Relaxed structures from a DFT study of the etch step (*N)2SiF2 + HCOOH(g) → (*N)SiF2(OCHO) + *NH (HCOOH breaking the Si-N back bond; once the site has reacted with 1 HF; the site also has a dative bond to *NH2) on β-Si3N4(0001) with 6.0 NH2 and 6.0 NH per nm²

They can include metastable forms, forms that only their symmetry keeps from distorting, and reference structures, such as a clean host or a free molecule. Many lattices were held, and may come from another functional. Learned potentials proposed many of the starting structures, and made any amorphous part.

A slab (1 C, 2 F, 46 H, 68 N, 2 O and 45 Si atoms), relaxed in r2SCAN+rVV10 with the first 60 atoms held:
164
Lattice="13.1581 0 0 -6.5791 11.3953 0 0 0 25" pbc="T T F"
H 10.907 0.976 6
H 6.859 1.361 6
H 1.971 1.461 6
H 4.328 4.775 6
H 0.28 5.159 6
H 8.55 5.26 6
H -2.251 8.573 6
H 6.859 8.958 6
H 1.971 9.058 6
H 4.546 1.866 6.36
H -0.657 2.727 6.36
H 9.269 3.005 6.359
H -2.033 5.664 6.36
H 5.922 6.525 6.36
H 2.689 6.803 6.359
H 4.546 9.463 6.36
H -0.657 10.323 6.36
H -3.89 10.602 6.359
N 8.772 0 7.197
Si 10.487 0.212 7.197
Si 7.731 1.379 7.197
Si 1.52 2.207 7.197
N -0.203 2.392 7.197
N 4.609 2.426 7.197
N 8.752 2.779 7.197
N 2.193 3.798 7.197
Si 3.908 4.011 7.197
Si 1.152 5.177 7.197
Si 8.099 6.006 7.197
N -1.97 6.225 7.197
N 6.376 6.191 7.197
N 2.173 6.577 7.197
N -4.386 7.597 7.197
Si -2.672 7.809 7.197
Si 7.731 8.975 7.197
Si 1.52 9.804 7.197
N -0.203 9.989 7.197
N 4.609 10.023 7.197
N -4.406 10.375 7.197
N 4.386 0 8.649
N 10.985 1.02 8.649
N 1.97 1.372 8.649
N 6.783 1.406 8.649
Si 5.059 1.591 8.649
Si -1.152 2.42 8.649
Si 9.251 3.586 8.649
N -2.193 3.799 8.649
N 4.406 4.818 8.649
N 0.203 5.205 8.649
N 8.549 5.171 8.649
Si -1.52 5.389 8.649
Si 5.427 6.218 8.649
Si 2.672 7.384 8.649
N 4.386 7.597 8.649
N -2.173 8.617 8.649
N 1.97 8.969 8.649
N 6.782 9.003 8.649
Si 5.059 9.188 8.649
Si -1.152 10.017 8.649
Si -3.908 11.183 8.649
Si 10.493 0.191 10.096
Si 7.743 1.376 10.095
Si 1.516 2.192 10.143
N -0.216 2.398 10.085
N 4.628 2.419 10.095
N 8.765 2.782 10.095
N 2.195 3.787 10.114
Si 3.908 3.997 10.092
Si 1.165 5.172 10.094
Si 8.092 6.018 10.095
N -1.951 6.221 10.093
N 6.366 6.193 10.089
N 2.17 6.589 10.092
N -4.383 7.605 10.12
Si -2.662 7.807 10.109
Si 7.743 8.996 10.099
Si 1.496 9.8 10.1
N -0.226 9.992 10.101
N 4.62 10.007 10.095
N -4.405 10.406 10.114
N 2.2 11.386 10.121
N 6.815 1.379 11.545
Si -1.198 2.417 11.486
Si 9.241 3.611 11.542
N 4.381 4.83 11.527
N 8.546 5.186 11.545
Si -1.49 5.396 11.547
Si 5.412 6.202 11.535
N 6.784 8.98 11.544
Si 5.072 9.166 11.546
N 11.001 0.989 11.563
N 1.907 1.397 11.628
Si 5.099 1.599 11.554
N -2.196 3.809 11.627
N 0.227 5.167 11.552
Si 2.655 7.393 11.553
N -2.181 8.608 11.563
N 1.947 8.97 11.553
Si -1.186 10.018 11.564
Si -3.938 11.231 11.596
N 4.376 0.024 11.664
N 4.377 7.588 11.651
N -0.208 2.423 12.943
N 4.739 2.551 12.927
N 8.748 2.727 12.918
N 6.424 6.162 12.915
N -1.985 6.266 12.922
N 2.152 6.529 12.943
N -0.168 10.012 12.942
N 4.552 10.01 12.947
N -4.479 10.316 12.942
Si 10.473 0.19 13.021
Si 7.729 1.36 13.017
Si 3.924 4.042 12.995
Si 1.173 5.136 13.011
Si 8.122 6.001 13.011
Si 7.724 8.925 13
Si 1.52 9.804 13.01
N 2.229 3.781 13.147
Si -2.672 7.829 13.05
N 8.777 7.58 13.152
N 2.195 11.39 13.152
Si 1.625 2.167 13.271
H -0.401 3.301 13.462
H 3.997 9.387 13.544
H -0.709 1.757 13.587
H 2.904 6.506 13.632
H 4.432 1.923 13.663
H -2.262 5.641 13.672
H 5.969 6.629 13.69
H -0.53 10.645 13.654
H 9.178 3.086 13.76
H -4.013 10.577 13.805
F 2.789 1.203 13.952
H 5.776 9.114 14.338
N 11.144 0.933 14.43
N 0.15 4.993 14.39
N 4.316 4.951 14.427
N 2.117 8.988 14.414
N 6.799 1.307 14.463
N 8.62 5.178 14.455
N -2.201 8.504 14.541
N 6.763 8.913 14.469
H 1.777 8.052 14.593
H -1.247 8.825 14.632
H 6.162 2.052 14.696
H 5.29 4.973 14.696
H -0.444 5.761 14.666
H 8.043 4.421 14.797
F 1.032 2.21 14.876
H 11.767 0.407 15.033
H 10.642 1.629 14.961
H 6.899 8.095 15.049
H -2.829 9.097 15.071
H 0.531 4.479 15.174
H 3.742 4.682 15.217
H 8.887 5.794 15.213
H 7.25 0.914 15.277
H 2.122 9.547 15.257
H 7.041 10.136 15.455
O -3.895 10.581 16.112
O -6.112 10.958 16.09
C -4.869 11.234 16.426
H 1.769 0.744 17.048

A slab (1 C, 2 F, 46 H, 68 N, 2 O and 45 Si atoms), relaxed in r2SCAN+rVV10 with the first 60 atoms held:
164
Lattice="13.1581 0 0 -6.5791 11.3953 0 0 0 25" pbc="T T F"
H 10.907 0.976 6
H 6.859 1.361 6
H 1.971 1.461 6
H 4.328 4.775 6
H 0.28 5.159 6
H 8.55 5.26 6
H -2.251 8.573 6
H 6.859 8.958 6
H 1.971 9.058 6
H 4.546 1.866 6.36
H -0.657 2.727 6.36
H 9.269 3.005 6.359
H -2.033 5.664 6.36
H 5.922 6.525 6.36
H 2.689 6.803 6.359
H 4.546 9.463 6.36
H -0.657 10.323 6.36
H -3.89 10.602 6.359
N 8.772 0 7.197
Si 10.487 0.212 7.197
Si 7.731 1.379 7.197
Si 1.52 2.207 7.197
N -0.203 2.392 7.197
N 4.609 2.426 7.197
N 8.752 2.779 7.197
N 2.193 3.798 7.197
Si 3.908 4.011 7.197
Si 1.152 5.177 7.197
Si 8.099 6.006 7.197
N -1.97 6.225 7.197
N 6.376 6.191 7.197
N 2.173 6.577 7.197
N -4.386 7.597 7.197
Si -2.672 7.809 7.197
Si 7.731 8.975 7.197
Si 1.52 9.804 7.197
N -0.203 9.989 7.197
N 4.609 10.023 7.197
N -4.406 10.375 7.197
N 4.386 0 8.649
N 10.985 1.02 8.649
N 1.97 1.372 8.649
N 6.783 1.406 8.649
Si 5.059 1.591 8.649
Si -1.152 2.42 8.649
Si 9.251 3.586 8.649
N -2.193 3.799 8.649
N 4.406 4.818 8.649
N 0.203 5.205 8.649
N 8.549 5.171 8.649
Si -1.52 5.389 8.649
Si 5.427 6.218 8.649
Si 2.672 7.384 8.649
N 4.386 7.597 8.649
N -2.173 8.617 8.649
N 1.97 8.969 8.649
N 6.782 9.003 8.649
Si 5.059 9.188 8.649
Si -1.152 10.017 8.649
Si -3.908 11.183 8.649
N 8.765 0.006 10.129
Si 10.486 0.203 10.1
Si 7.733 1.398 10.103
Si 1.499 2.21 10.095
N -0.224 2.405 10.096
N 4.625 2.421 10.09
N 8.763 2.794 10.097
Si 3.913 4 10.115
Si 1.159 5.192 10.123
Si 8.085 5.999 10.102
N -1.94 6.211 10.101
N 6.359 6.175 10.091
N 2.181 6.593 10.091
N 8.776 7.586 10.131
Si -2.661 7.793 10.101
Si 7.746 8.98 10.097
Si 1.507 9.81 10.097
N -0.216 9.987 10.092
N 4.618 10.017 10.09
N -4.378 10.364 10.084
N 2.192 3.8 10.179
N 1.976 1.315 11.455
Si 5.059 1.586 11.548
Si 2.693 7.419 11.531
N 1.959 8.98 11.548
Si 5.092 9.2 11.548
Si -3.896 11.17 11.544
N 10.974 1.001 11.556
N 6.784 1.438 11.558
Si -1.166 2.399 11.555
Si 9.256 3.601 11.559
N 4.395 4.804 11.586
N 0.241 5.219 11.608
N 8.54 5.172 11.554
Si -1.49 5.381 11.566
Si 5.418 6.215 11.551
N 4.406 7.614 11.62
N -2.166 8.603 11.552
N 6.809 9.035 11.551
Si -1.15 10 11.555
N -2.18 3.798 11.656
N -2.178 11.384 11.659
H 2.093 1.917 12.263
N 4.466 2.448 12.906
N 8.758 2.724 12.941
N -2.059 6.25 12.919
N 6.447 6.26 12.903
N 2.259 6.522 12.899
N -0.149 10.003 12.938
N 4.582 10.063 12.93
Si 10.468 0.224 13.029
Si 7.717 1.367 13.015
N -0.196 2.372 12.971
Si 8.13 6.025 13.005
Si -2.686 7.832 13.01
Si 7.722 8.975 13.024
Si 1.546 9.8 13.018
N -4.402 10.346 12.96
Si 3.945 4.067 13.093
Si 1.142 5.255 13.102
N 8.759 0.002 13.175
H 0.196 1.456 13.167
N -4.382 7.616 13.178
H 4.143 1.793 13.611
H 9.51 2.688 13.629
N 2.23 3.949 13.591
H -2.471 5.617 13.606
H 3 6.531 13.597
H 6.099 6.926 13.595
H 4.237 9.427 13.648
H -3.613 10.241 13.598
H -0.49 10.686 13.616
H -0.743 2.686 13.764
H -0.641 6.138 14.34
N 6.695 1.315 14.409
N 4.592 4.912 14.434
N 8.666 5.191 14.418
N 0.113 5.475 14.443
N -2.23 8.724 14.425
N 6.716 8.868 14.423
N 2.106 8.964 14.419
N 10.87 1.07 14.486
H 8.365 4.235 14.55
H 5.58 5.116 14.454
H -1.246 8.927 14.544
H 6.061 2.091 14.551
H 1.777 8.02 14.569
H 6.144 9.673 14.641
O 2.333 1.446 14.815
H 11.815 1.038 14.853
Si 1.866 3.034 14.952
H 10.23 0.839 15.237
H 7.168 1.078 15.272
H 4.208 4.71 15.345
H 8.616 5.72 15.278
H -2.634 8.359 15.279
H 7.227 8.59 15.252
H 2.083 9.502 15.276
C 1.758 0.366 15.388
H 0.474 5.438 15.383
F 0.43 3.048 15.605
H -4.07 10.979 15.567
O 0.599 0.275 15.682
F 2.757 3.518 16.194

A slab (1 C, 2 F, 46 H, 68 N, 2 O and 45 Si atoms), relaxed in r2SCAN+rVV10 with the first 60 atoms held:
164
Lattice="13.1581 0 0 -6.5791 11.3953 0 0 0 25" pbc="T T F"
H 10.907 0.976 6
H 6.859 1.361 6
H 1.971 1.461 6
H 4.328 4.775 6
H 0.28 5.159 6
H 8.55 5.26 6
H -2.251 8.573 6
H 6.859 8.958 6
H 1.971 9.058 6
H 4.546 1.866 6.36
H -0.657 2.727 6.36
H 9.269 3.005 6.359
H -2.033 5.664 6.36
H 5.922 6.525 6.36
H 2.689 6.803 6.359
H 4.546 9.463 6.36
H -0.657 10.323 6.36
H -3.89 10.602 6.359
N 8.772 0 7.197
Si 10.487 0.212 7.197
Si 7.731 1.379 7.197
Si 1.52 2.207 7.197
N -0.203 2.392 7.197
N 4.609 2.426 7.197
N 8.752 2.779 7.197
N 2.193 3.798 7.197
Si 3.908 4.011 7.197
Si 1.152 5.177 7.197
Si 8.099 6.006 7.197
N -1.97 6.225 7.197
N 6.376 6.191 7.197
N 2.173 6.577 7.197
N -4.386 7.597 7.197
Si -2.672 7.809 7.197
Si 7.731 8.975 7.197
Si 1.52 9.804 7.197
N -0.203 9.989 7.197
N 4.609 10.023 7.197
N -4.406 10.375 7.197
N 4.386 0 8.649
N 10.985 1.02 8.649
N 1.97 1.372 8.649
N 6.783 1.406 8.649
Si 5.059 1.591 8.649
Si -1.152 2.42 8.649
Si 9.251 3.586 8.649
N -2.193 3.799 8.649
N 4.406 4.818 8.649
N 0.203 5.205 8.649
N 8.549 5.171 8.649
Si -1.52 5.389 8.649
Si 5.427 6.218 8.649
Si 2.672 7.384 8.649
N 4.386 7.597 8.649
N -2.173 8.617 8.649
N 1.97 8.969 8.649
N 6.782 9.003 8.649
Si 5.059 9.188 8.649
Si -1.152 10.017 8.649
Si -3.908 11.183 8.649
Si 10.492 0.19 10.094
Si 7.742 1.375 10.095
Si 1.517 2.195 10.136
N -0.215 2.398 10.088
N 4.623 2.417 10.094
N 8.768 2.78 10.096
N 2.196 3.789 10.12
Si 3.911 4 10.097
Si 1.165 5.176 10.095
Si 8.086 6.014 10.098
N -1.952 6.218 10.095
N 6.362 6.19 10.091
N 2.172 6.588 10.093
N -4.384 7.6 10.122
Si -2.665 7.804 10.105
Si 7.74 8.993 10.102
Si 1.498 9.798 10.102
N -0.225 9.992 10.098
N 4.62 10.009 10.095
N -4.406 10.402 10.103
N 2.199 11.385 10.122
N 6.809 1.38 11.544
Si -1.196 2.418 11.49
Si 9.242 3.607 11.545
N 4.388 4.826 11.536
N 8.54 5.178 11.549
Si 5.414 6.208 11.549
N 6.785 8.989 11.543
N 10.993 0.998 11.559
N 1.91 1.388 11.616
Si 5.093 1.595 11.551
N -2.193 3.809 11.638
N 0.224 5.169 11.553
Si -1.492 5.4 11.554
Si 2.66 7.393 11.556
N 4.378 7.594 11.647
N -2.175 8.604 11.556
N 1.944 8.966 11.555
Si 5.075 9.172 11.551
Si -1.181 10.016 11.56
Si -3.938 11.215 11.584
N 4.373 0.018 11.662
N 4.717 2.539 12.923
N 8.752 2.718 12.918
N 6.414 6.188 12.934
N -1.995 6.268 12.934
N 2.159 6.52 12.942
N -0.168 10.004 12.939
N 4.557 10.034 12.935
N -4.459 10.298 12.93
Si 10.454 0.193 13.006
Si 7.721 1.359 13.016
N -0.2 2.403 12.956
Si 3.925 4.043 13.007
Si 1.173 5.135 13.01
Si 8.108 6.002 13.012
Si -2.686 7.837 13.032
Si 7.701 8.925 13.017
Si 1.521 9.794 13.017
Si 1.627 2.16 13.23
N 2.222 3.771 13.158
N 8.773 7.578 13.158
N 2.18 11.388 13.156
H -0.387 3.283 13.48
H -0.712 1.732 13.597
H -2.347 5.631 13.646
H 2.919 6.478 13.625
H 6.096 6.884 13.616
H 4.12 9.393 13.601
H 4.449 1.914 13.674
H -3.775 10.36 13.679
H -0.539 10.624 13.656
H 9.145 3.106 13.767
F 2.744 1.191 13.97
N 11.14 0.95 14.417
N 0.135 4.983 14.378
N 4.294 4.954 14.424
N 8.624 5.158 14.448
N -2.266 8.703 14.447
N 6.682 8.78 14.4
N 2.102 8.982 14.422
N 6.782 1.323 14.463
H 6.014 9.528 14.527
H 5.253 5.207 14.615
H -0.496 5.737 14.607
H 1.794 8.035 14.591
H 6.196 2.113 14.69
H -1.301 8.88 14.676
H 8.006 4.418 14.761
H 10.625 1.663 14.916
F 1.013 2.208 14.926
H 11.585 0.325 15.08
H 0.536 4.537 15.192
H 8.77 5.802 15.219
H 7.261 0.964 15.278
H 3.797 4.675 15.259
H -2.866 8.651 15.261
H 7.207 8.659 15.261
H 2.108 9.531 15.272
H 1.005 0.861 15.75
H -3.678 11.328 16.004
O -5.712 11.36 16.168
C -4.558 10.717 16.268
O -4.477 9.559 16.61

A slab (1 C, 2 F, 46 H, 68 N, 2 O and 45 Si atoms), relaxed in r2SCAN+rVV10 with the first 60 atoms held:
164
Lattice="13.1581 0 0 -6.5791 11.3953 0 0 0 25" pbc="T T F"
H 10.907 0.976 6
H 6.859 1.361 6
H 1.971 1.461 6
H 4.328 4.775 6
H 0.28 5.159 6
H 8.55 5.26 6
H -2.251 8.573 6
H 6.859 8.958 6
H 1.971 9.058 6
H 4.546 1.866 6.36
H -0.657 2.727 6.36
H 9.269 3.005 6.359
H -2.033 5.664 6.36
H 5.922 6.525 6.36
H 2.689 6.803 6.359
H 4.546 9.463 6.36
H -0.657 10.323 6.36
H -3.89 10.602 6.359
N 8.772 0 7.197
Si 10.487 0.212 7.197
Si 7.731 1.379 7.197
Si 1.52 2.207 7.197
N -0.203 2.392 7.197
N 4.609 2.426 7.197
N 8.752 2.779 7.197
N 2.193 3.798 7.197
Si 3.908 4.011 7.197
Si 1.152 5.177 7.197
Si 8.099 6.006 7.197
N -1.97 6.225 7.197
N 6.376 6.191 7.197
N 2.173 6.577 7.197
N -4.386 7.597 7.197
Si -2.672 7.809 7.197
Si 7.731 8.975 7.197
Si 1.52 9.804 7.197
N -0.203 9.989 7.197
N 4.609 10.023 7.197
N -4.406 10.375 7.197
N 4.386 0 8.649
N 10.985 1.02 8.649
N 1.97 1.372 8.649
N 6.783 1.406 8.649
Si 5.059 1.591 8.649
Si -1.152 2.42 8.649
Si 9.251 3.586 8.649
N -2.193 3.799 8.649
N 4.406 4.818 8.649
N 0.203 5.205 8.649
N 8.549 5.171 8.649
Si -1.52 5.389 8.649
Si 5.427 6.218 8.649
Si 2.672 7.384 8.649
N 4.386 7.597 8.649
N -2.173 8.617 8.649
N 1.97 8.969 8.649
N 6.782 9.003 8.649
Si 5.059 9.188 8.649
Si -1.152 10.017 8.649
Si -3.908 11.183 8.649
Si 10.492 0.19 10.093
Si 7.742 1.375 10.095
Si 1.518 2.197 10.134
N -0.214 2.398 10.085
N 4.625 2.419 10.094
N 8.768 2.78 10.095
N 2.197 3.791 10.117
Si 3.912 4 10.096
Si 1.166 5.176 10.094
Si 8.087 6.014 10.097
N -1.951 6.221 10.092
N 6.362 6.19 10.091
N 2.174 6.589 10.094
N -4.384 7.6 10.118
Si -2.665 7.806 10.107
Si 7.741 8.991 10.1
Si 1.496 9.799 10.102
N -0.226 9.99 10.1
N 4.622 10.008 10.097
N -4.404 10.402 10.111
N 2.199 11.385 10.12
N 6.809 1.378 11.543
Si -1.197 2.419 11.484
Si 9.243 3.608 11.544
N 4.387 4.829 11.535
N 8.54 5.179 11.547
Si -1.491 5.398 11.546
Si 5.415 6.209 11.548
N 6.786 8.977 11.542
N 10.993 0.999 11.556
N 1.915 1.395 11.613
Si 5.095 1.597 11.552
N -2.192 3.809 11.628
N 0.225 5.169 11.551
Si 2.661 7.395 11.556
N -2.183 8.608 11.562
N 1.945 8.968 11.555
Si 5.077 9.174 11.555
Si -1.185 10.016 11.564
Si -3.936 11.221 11.591
N 4.375 0.021 11.663
N 4.379 7.596 11.653
N -0.199 2.41 12.948
N 4.72 2.543 12.924
N 8.757 2.719 12.918
N 6.415 6.178 12.936
N -1.993 6.266 12.919
N 2.158 6.526 12.943
N -0.171 10.011 12.943
N 4.571 10.041 12.945
N -4.485 10.32 12.941
Si 10.456 0.199 13.006
Si 7.725 1.363 13.014
Si 3.923 4.046 13.005
Si 1.17 5.141 13.009
Si 8.113 6.005 13.009
Si -2.684 7.83 13.045
Si 7.705 8.931 13.011
Si 1.52 9.797 13.014
N 8.769 7.584 13.148
N 2.183 11.388 13.149
Si 1.629 2.167 13.225
N 2.22 3.778 13.157
H -0.393 3.287 13.472
H -0.709 1.737 13.588
H 2.915 6.483 13.628
H 6.084 6.864 13.619
H 4.126 9.4 13.606
H -0.525 10.655 13.648
H 4.442 1.918 13.672
H -2.273 5.637 13.666
H 9.066 3.173 13.77
H -4.044 10.604 13.808
F 2.749 1.206 13.961
N 11.13 0.978 14.41
N 0.135 4.998 14.382
N 4.293 4.957 14.426
N 8.623 5.161 14.447
N 6.701 8.784 14.411
N 2.104 8.986 14.422
N 6.79 1.321 14.46
N -2.196 8.499 14.538
H 5.257 5.183 14.62
H -0.464 5.772 14.633
H 1.786 8.04 14.584
H -1.245 8.832 14.606
H 6.044 9.524 14.611
H 6.178 2.09 14.69
H 7.959 4.5 14.832
H 10.618 1.725 14.861
F 1.009 2.202 14.912
H 11.546 0.377 15.111
H -2.821 9.089 15.073
H 0.541 4.54 15.188
H 8.927 5.791 15.18
H 7.209 8.502 15.239
H 7.256 0.949 15.276
H 3.798 4.657 15.256
H 2.072 9.536 15.271
H 0.901 0.931 15.817
O -4.084 10.515 16.13
O 0.56 0.244 16.466
C -5.157 10.659 16.666
H -5.554 9.958 17.421

A slab (1 C, 2 F, 46 H, 68 N, 2 O and 45 Si atoms), relaxed in r2SCAN+rVV10 with the first 60 atoms held:
164
Lattice="13.1581 0 0 -6.5791 11.3953 0 0 0 25" pbc="T T F"
H 10.907 0.976 6
H 6.859 1.361 6
H 1.971 1.461 6
H 4.328 4.775 6
H 0.28 5.159 6
H 8.55 5.26 6
H -2.251 8.573 6
H 6.859 8.958 6
H 1.971 9.058 6
H 4.546 1.866 6.36
H -0.657 2.727 6.36
H 9.269 3.005 6.359
H -2.033 5.664 6.36
H 5.922 6.525 6.36
H 2.689 6.803 6.359
H 4.546 9.463 6.36
H -0.657 10.323 6.36
H -3.89 10.602 6.359
N 8.772 0 7.197
Si 10.487 0.212 7.197
Si 7.731 1.379 7.197
Si 1.52 2.207 7.197
N -0.203 2.392 7.197
N 4.609 2.426 7.197
N 8.752 2.779 7.197
N 2.193 3.798 7.197
Si 3.908 4.011 7.197
Si 1.152 5.177 7.197
Si 8.099 6.006 7.197
N -1.97 6.225 7.197
N 6.376 6.191 7.197
N 2.173 6.577 7.197
N -4.386 7.597 7.197
Si -2.672 7.809 7.197
Si 7.731 8.975 7.197
Si 1.52 9.804 7.197
N -0.203 9.989 7.197
N 4.609 10.023 7.197
N -4.406 10.375 7.197
N 4.386 0 8.649
N 10.985 1.02 8.649
N 1.97 1.372 8.649
N 6.783 1.406 8.649
Si 5.059 1.591 8.649
Si -1.152 2.42 8.649
Si 9.251 3.586 8.649
N -2.193 3.799 8.649
N 4.406 4.818 8.649
N 0.203 5.205 8.649
N 8.549 5.171 8.649
Si -1.52 5.389 8.649
Si 5.427 6.218 8.649
Si 2.672 7.384 8.649
N 4.386 7.597 8.649
N -2.173 8.617 8.649
N 1.97 8.969 8.649
N 6.782 9.003 8.649
Si 5.059 9.188 8.649
Si -1.152 10.017 8.649
Si -3.908 11.183 8.649
Si 10.491 0.191 10.093
Si 7.741 1.374 10.097
Si 1.518 2.197 10.133
N -0.214 2.398 10.087
N 4.624 2.419 10.095
N 8.767 2.78 10.097
N 2.197 3.79 10.114
Si 3.912 4.001 10.096
Si 1.167 5.176 10.094
Si 8.087 6.013 10.098
N -1.952 6.219 10.094
N 6.364 6.193 10.09
N 2.173 6.59 10.094
N -4.383 7.6 10.121
Si -2.664 7.805 10.105
Si 7.74 8.99 10.1
Si 1.497 9.798 10.102
N -0.226 9.99 10.099
N 4.623 10.01 10.097
N -4.403 10.398 10.107
N 2.199 11.384 10.12
N 6.808 1.376 11.545
Si -1.194 2.417 11.49
Si 9.242 3.606 11.547
N 4.386 4.834 11.53
Si -1.489 5.394 11.547
Si 5.412 6.213 11.544
N 6.785 8.98 11.544
N 10.991 1 11.556
N 1.915 1.391 11.609
Si 5.094 1.602 11.557
N -2.192 3.807 11.633
N 0.226 5.166 11.551
N 8.54 5.179 11.55
Si 2.659 7.393 11.559
N -2.179 8.606 11.559
N 1.941 8.966 11.556
Si 5.075 9.177 11.555
Si -1.183 10.017 11.562
Si -3.931 11.222 11.58
N 4.377 0.022 11.659
N 4.377 7.6 11.651
N 4.728 2.551 12.925
N 8.751 2.721 12.923
N 6.416 6.196 12.928
N -1.992 6.262 12.922
N 2.16 6.522 12.945
N -0.175 10.011 12.947
N 4.566 10.044 12.946
N -4.469 10.308 12.925
Si 10.447 0.202 13.003
Si 7.715 1.367 13.021
N -0.194 2.402 12.955
Si 3.931 4.054 13.007
Si 1.176 5.135 13.008
Si 8.109 6.004 13.011
Si -2.684 7.823 13.034
Si 7.708 8.929 13.012
Si 1.518 9.798 13.014
N 2.226 3.773 13.146
N 2.175 11.39 13.146
Si 1.636 2.164 13.222
N 8.772 7.583 13.153
H -0.385 3.28 13.482
H -0.698 1.728 13.596
H 2.921 6.461 13.628
H 6.076 6.864 13.621
H 4.113 9.402 13.602
H -0.511 10.686 13.633
H 4.495 1.956 13.711
H -2.279 5.634 13.666
H 9.054 3.18 13.775
H -4.046 10.63 13.783
F 2.76 1.182 13.942
N 11.115 0.985 14.407
N 0.137 4.984 14.379
N 4.293 4.984 14.417
N 6.721 8.826 14.423
N 2.106 8.987 14.419
N 6.79 1.303 14.472
N 8.605 5.161 14.454
N -2.184 8.492 14.533
H 5.273 5.191 14.557
H -0.459 5.76 14.63
H 1.812 8.032 14.573
H -1.24 8.854 14.568
H 6.041 9.554 14.582
H 10.605 1.741 14.845
H 6.164 2.041 14.761
H 7.935 4.498 14.827
F 1.037 2.192 14.911
H -2.813 9.116 15.019
H 11.496 0.375 15.118
H 0.563 4.547 15.187
H 3.926 4.524 15.244
H 8.883 5.796 15.193
H 7.273 0.904 15.265
H 7.207 8.574 15.273
H 2.068 9.528 15.273
H 2.021 1.623 16.025
O 4.262 2.461 16.24
O 2.484 1.182 16.798
C 3.721 1.614 16.916
H 4.232 1.097 17.746

A slab (1 C, 2 F, 46 H, 68 N, 2 O and 45 Si atoms), relaxed in r2SCAN+rVV10 with the first 60 atoms held:
164
Lattice="13.1581 0 0 -6.5791 11.3953 0 0 0 25" pbc="T T F"
H 10.907 0.976 6
H 6.859 1.361 6
H 1.971 1.461 6
H 4.328 4.775 6
H 0.28 5.159 6
H 8.55 5.26 6
H -2.251 8.573 6
H 6.859 8.958 6
H 1.971 9.058 6
H 4.546 1.866 6.36
H -0.657 2.727 6.36
H 9.269 3.005 6.359
H -2.033 5.664 6.36
H 5.922 6.525 6.36
H 2.689 6.803 6.359
H 4.546 9.463 6.36
H -0.657 10.323 6.36
H -3.89 10.602 6.359
N 8.772 0 7.197
Si 10.487 0.212 7.197
Si 7.731 1.379 7.197
Si 1.52 2.207 7.197
N -0.203 2.392 7.197
N 4.609 2.426 7.197
N 8.752 2.779 7.197
N 2.193 3.798 7.197
Si 3.908 4.011 7.197
Si 1.152 5.177 7.197
Si 8.099 6.006 7.197
N -1.97 6.225 7.197
N 6.376 6.191 7.197
N 2.173 6.577 7.197
N -4.386 7.597 7.197
Si -2.672 7.809 7.197
Si 7.731 8.975 7.197
Si 1.52 9.804 7.197
N -0.203 9.989 7.197
N 4.609 10.023 7.197
N -4.406 10.375 7.197
N 4.386 0 8.649
N 10.985 1.02 8.649
N 1.97 1.372 8.649
N 6.783 1.406 8.649
Si 5.059 1.591 8.649
Si -1.152 2.42 8.649
Si 9.251 3.586 8.649
N -2.193 3.799 8.649
N 4.406 4.818 8.649
N 0.203 5.205 8.649
N 8.549 5.171 8.649
Si -1.52 5.389 8.649
Si 5.427 6.218 8.649
Si 2.672 7.384 8.649
N 4.386 7.597 8.649
N -2.173 8.617 8.649
N 1.97 8.969 8.649
N 6.782 9.003 8.649
Si 5.059 9.188 8.649
Si -1.152 10.017 8.649
Si -3.908 11.183 8.649
Si 10.493 0.19 10.093
Si 7.743 1.375 10.098
Si 1.514 2.196 10.134
N -0.216 2.4 10.086
N 4.627 2.419 10.095
N 8.767 2.781 10.094
N 2.196 3.789 10.12
Si 3.912 4 10.097
Si 1.166 5.176 10.095
Si 8.085 6.014 10.098
N -1.951 6.221 10.093
N 6.361 6.191 10.093
N 2.173 6.589 10.094
N -4.385 7.6 10.118
Si -2.666 7.805 10.104
Si 7.74 8.99 10.1
Si 1.498 9.799 10.102
N -0.225 9.99 10.099
N 4.622 10.008 10.097
N -4.402 10.399 10.108
N 2.2 11.384 10.119
N 6.817 1.38 11.55
Si -1.2 2.42 11.486
Si 9.241 3.61 11.541
N 4.383 4.829 11.537
N 8.537 5.181 11.548
Si -1.49 5.397 11.547
Si 5.412 6.209 11.55
N 6.787 8.98 11.546
N 10.995 0.997 11.556
N 1.904 1.388 11.612
Si 5.105 1.601 11.553
N -2.195 3.812 11.626
N 0.226 5.169 11.553
Si 2.659 7.394 11.558
N -2.183 8.607 11.558
N 1.941 8.966 11.557
Si 5.077 9.175 11.555
Si -1.185 10.017 11.557
Si -3.929 11.223 11.579
N 4.379 0.024 11.655
N 4.377 7.597 11.653
N -0.208 2.418 12.95
N 4.726 2.545 12.923
N 8.759 2.722 12.911
N 6.413 6.187 12.936
N -1.991 6.26 12.927
N 2.16 6.52 12.945
N -0.172 10.01 12.939
N 4.572 10.04 12.946
N -4.458 10.306 12.926
Si 10.453 0.198 13.005
Si 7.73 1.368 13.035
Si 3.923 4.041 13.007
Si 1.173 5.133 13.011
Si 8.108 6.001 13.014
Si -2.684 7.821 13.034
Si 7.711 8.93 13.013
Si 1.52 9.799 13.015
N 8.771 7.581 13.148
N 2.182 11.385 13.145
Si 1.619 2.154 13.229
N 2.22 3.767 13.164
H -0.39 3.302 13.469
H -0.722 1.758 13.598
H -2.329 5.625 13.647
H 2.919 6.477 13.628
H 6.072 6.849 13.634
H 4.127 9.399 13.607
H 4.459 1.92 13.676
H -0.575 10.582 13.676
H 9.125 3.122 13.766
H -4.038 10.635 13.784
F 2.785 1.19 13.925
N 11.114 0.98 14.413
N 0.136 4.984 14.381
N 4.296 4.951 14.43
N 8.633 5.168 14.447
N 6.73 8.835 14.43
N 2.094 8.987 14.425
N 6.907 1.44 14.529
N -2.17 8.479 14.536
H 5.267 5.146 14.626
H -0.496 5.735 14.618
H 1.79 8.037 14.589
H -1.181 8.691 14.587
H 6.056 9.572 14.581
H 6.128 2.06 14.678
H 8.033 4.431 14.799
H 10.558 1.668 14.902
F 1.029 2.106 14.886
H -2.675 9.265 14.921
H 11.566 0.374 15.085
H 6.891 0.667 15.175
H 0.542 4.54 15.195
H 8.865 5.803 15.201
H 3.807 4.632 15.257
H 7.24 8.624 15.279
H 2.084 9.536 15.274
H 2.011 1.018 15.859
O 4.313 0.205 16.086
O 2.109 0.377 16.609
C -3.237 11.313 16.748
H -3.205 10.59 17.581
